Relaxed crystal structures

Fe3NiP2 (Pmc21), relaxed in r2SCAN:
{"group": "Pmc2_1", "cell": {"a": 3.522, "b": 6.442, "c": 5.785}, "sites": [["Fe", "2a", 0, 0.0872, 0], ["Fe", "2a", 0, 0.3168, 0.3803], ["Fe", "2b", 0.5, 0.1831, 0.6733], ["Ni", "2b", 0.5, 0.4162, 0.0552], ["P", "2a", 0, 0.3698, 0.7583], ["P", "2b", 0.5, 0.1309, 0.2954]]}

Fe3NiP2 (Amm2), relaxed in r2SCAN:
{"group": "Amm2", "cell": {"a": 6.824, "b": 10.042, "c": 5.781}, "sites": [["Ni", "2a", 0, 0, 0.257], ["Fe", "4d", 0, 0.1304, 0.8703], ["Fe", "2b", 0.5, 0, 0.2451], ["Ni", "4e", 0.5, 0.1298, 0.8651], ["Fe", "4c", 0.2482, 0, 0.5883], ["Fe", "8f", 0.2516, 0.2972, 0.7011], ["P", "4d", 0, 0.3311, 0.0034], ["P", "4e", 0.5, 0.3383, -0.011], ["P", "4c", 0.2477, 0, -0.0066]]}

Fe2NiP (I-4), relaxed in r2SCAN:
{"group": "I-4", "cell": {"a": 8.988, "c": 4.404}, "sites": [["Fe", "8g", 0.0304, 0.1411, 0.2336], ["Fe", "8g", 0.0759, 0.6093, 0.0271], ["Ni", "8g", 0.1718, 0.7206, 0.5092], ["P", "8g", 0.0471, 0.2087, 0.7335]]}

Fe3Ni2N (P4132), relaxed in r2SCAN:
{"group": "P4_132", "cell": {"a": 6.259}, "sites": [["Fe", "12d", 0.125, 0.2059, 0.4559], ["Ni", "8c", 0.0677, 0.0677, 0.0677], ["N", "4a", 0.375, 0.375, 0.375]]}
